Relaxed crystal structures

Sm2Os2Al (Immm), relaxed in r2SCAN:
{"group": "Immm", "cell": {"a": 4.26, "b": 5.501, "c": 9.115}, "sites": [["Sm", "4i", 0, 0, 0.2996], ["Os", "4g", 0, 0.2779, 0], ["Al", "2b", 0, 0.5, 0.5]]}

Sm2Co2Ga (Immm), relaxed in r2SCAN:
{"group": "Immm", "cell": {"a": 4.295, "b": 5.045, "c": 9.068}, "sites": [["Sm", "4i", 0, 0, 0.3095], ["Co", "4g", 0, 0.2642, 0], ["Ga", "2b", 0, 0.5, 0.5]]}

Sm2Co2Ga (Immm), relaxed in PBEsol:
{"group": "Immm", "cell": {"a": 4.03, "b": 5.366, "c": 8.434}, "sites": [["Sm", "4i", 0, 0, 0.2949], ["Co", "4g", 0, 0.2834, 0], ["Ga", "2b", 0, 0.5, 0.5]]}

Sm2MgRh2 (Immm), relaxed in r2SCAN:
{"group": "Immm", "cell": {"a": 4.272, "b": 6.006, "c": 8.425}, "sites": [["Sm", "4i", 0, 0, 0.299], ["Mg", "2b", 0, 0.5, 0.5], ["Rh", "4g", 0, 0.2674, 0]]}

LiSm2Rh2 (Immm), relaxed in r2SCAN:
{"group": "Immm", "cell": {"a": 4.152, "b": 5.966, "c": 8.257}, "sites": [["Li", "2a", 0, 0, 0], ["Sm", "4j", 0.5, 0, 0.297], ["Rh", "4h", 0, 0.2344, 0.5]]}

NaSm2Rh2 (Immm), relaxed in r2SCAN:
{"group": "Immm", "cell": {"a": 4.562, "b": 6.101, "c": 7.997}, "sites": [["Sm", "4i", 0, 0, 0.2877], ["Na", "2b", 0, 0.5, 0.5], ["Rh", "4g", 0, 0.2907, 0]]}

Sm2Ir2Al (Immm), relaxed in r2SCAN:
{"group": "Immm", "cell": {"a": 4.107, "b": 5.855, "c": 8.719}, "sites": [["Sm", "4i", 0, 0, 0.3036], ["Ir", "4g", 0, 0.2555, 0], ["Al", "2b", 0, 0.5, 0.5]]}

LiSm2Ir2 (Immm), relaxed in r2SCAN:
{"group": "Immm", "cell": {"a": 4.271, "b": 5.878, "c": 8.242}, "sites": [["Sm", "4i", 0, 0, 0.293], ["Ir", "4g", 0, 0.2741, 0], ["Li", "2b", 0, 0.5, 0.5]]}
